Relaxed crystal structures

BiSI (Pnma), relaxed in PBE:
{"group": "Pnma", "cell": {"a": 8.855, "b": 4.196, "c": 11.346}, "sites": [["Bi", "4c", 0.1063, 0.25, 0.1232], ["S", "4c", 0.8365, 0.25, 0.031], ["I", "4c", 0.5334, 0.25, 0.8096]]}

SmSI (R-3m), relaxed in PBE:
{"group": "R-3m", "cell": {"a": 4.601, "c": 35.563}, "sites": [["Sm", "6c", 0, 0, 0.3834], ["S", "6c", 0, 0, 0.304], ["I", "6c", 0, 0, 0.1065]]}

SmSI (Pmmn), relaxed in PBE:
{"group": "Pmmn", "origin": 2, "cell": {"a": 4.315, "b": 5.441, "c": 10.476}, "sites": [["Sm", "2b", 0.25, 0.75, 0.1139], ["S", "2a", 0.25, 0.25, 0.0568], ["I", "2a", 0.75, 0.75, 0.3292]]}

CsLuSI2 (Pnma), relaxed in PBE:
{"group": "Pnma", "cell": {"a": 11.379, "b": 4.299, "c": 16.633}, "sites": [["Cs", "4c", 0.4768, 0.25, 0.8149], ["Lu", "4c", 0.1199, 0.25, 0.0452], ["S", "4c", -0.0003, 0.25, 0.9113], ["I", "4c", 0.2483, 0.25, 0.2057], ["I", "4c", 0.1956, 0.25, 0.4841]]}

TlLuSI2 (Pnma), relaxed in PBE:
{"group": "Pnma", "cell": {"a": 10.765, "b": 4.209, "c": 15.77}, "sites": [["Tl", "4c", 0.4845, 0.25, 0.7969], ["Lu", "4c", 0.1313, 0.25, 0.0457], ["S", "4c", 0.0002, 0.25, 0.9055], ["I", "4c", 0.2555, 0.25, 0.2203], ["I", "4c", 0.1761, 0.25, 0.4863]]}

CsLu2S2I3 (C2/m), relaxed in PBE:
{"group": "C2/m", "cell": {"a": 20.365, "b": 4.195, "c": 14.084, "beta": 93.47}, "sites": [["Cs", "4i", 0.5755, 0, 0.6621], ["Lu", "4i", 0.3306, 0, 0.9756], ["Lu", "4i", 0.8373, 0, 0.7471], ["S", "4i", 0.7649, 0, 0.8999], ["S", "4i", 0.3977, 0, 0.8242], ["I", "4i", 0.9132, 0, 0.09], ["I", "4i", 0.2431, 0, 0.6488], ["I", "4i", 0.9215, 0, 0.5811]]}

Lu3S3I2Br (Pmmn), relaxed in PBE:
{"group": "Pmmn", "origin": 2, "cell": {"a": 12.126, "b": 5.278, "c": 10.17}, "sites": [["Lu", "2b", 0.25, 0.75, 0.1127], ["Lu", "4f", 0.586, 0.75, 0.1058], ["S", "2a", 0.25, 0.25, 0.0722], ["S", "4f", 0.5847, 0.25, 0.0635], ["I", "4f", 0.4213, 0.75, 0.3257], ["Br", "2a", 0.75, 0.75, 0.2961]]}

DySI (R-3m), relaxed in PBE:
{"group": "R-3m", "cell": {"a": 4.492, "c": 35.565}, "sites": [["Dy", "6c", 0, 0, 0.3828], ["S", "6c", 0, 0, 0.3045], ["I", "6c", 0, 0, 0.1057]]}

DySBr (R-3m), relaxed in PBE:
{"group": "R-3m", "cell": {"a": 4.433, "c": 33.041}, "sites": [["Dy", "6c", 0, 0, 0.3876], ["S", "6c", 0, 0, 0.3028], ["Br", "6c", 0, 0, 0.1066]]}

Dy3S3I2Br (C2/m), relaxed in PBE:
{"group": "C2/m", "cell": {"a": 7.745, "b": 13.416, "c": 12.033, "beta": 103.09}, "sites": [["Dy", "4i", 0.3826, 0, 0.1511], ["Dy", "8j", 0.8884, 0.1647, 0.1511], ["S", "4i", 0.6948, 0, 0.087], ["S", "8j", 0.1985, 0.1679, 0.087], ["Br", "4i", 0.1043, 0, 0.2966], ["I", "8j", 0.1134, 0.3334, 0.3224]]}

PrSI (P21/c), relaxed in PBE:
{"group": "P2_1/c", "cell": {"a": 7.413, "b": 7.357, "c": 7.132, "beta": 98.71}, "sites": [["Pr", "4e", 0.3326, 0.0288, 0.2154], ["S", "4e", 0.4554, 0.7585, 0.4936], ["I", "4e", 0.0941, 0.3999, 0.2737]]}

BaLu2S2I4 (C2/m), relaxed in PBE:
{"group": "C2/m", "cell": {"a": 14.774, "b": 4.239, "c": 11.088, "beta": 92.05}, "sites": [["Ba", "2d", 0, 0.5, 0.5], ["Lu", "4i", 0.7471, 0, 0.8622], ["S", "4i", 0.3354, 0, 0.9351], ["I", "4i", 0.1065, 0, 0.7471], ["I", "4i", 0.841, 0, 0.6184]]}

TmSI (Pmmn), relaxed in PBE:
{"group": "Pmmn", "origin": 2, "cell": {"a": 4.124, "b": 5.294, "c": 10.323}, "sites": [["Tm", "2b", 0.25, 0.75, 0.1073], ["S", "2a", 0.25, 0.25, 0.0623], ["I", "2a", 0.75, 0.75, 0.3205]]}
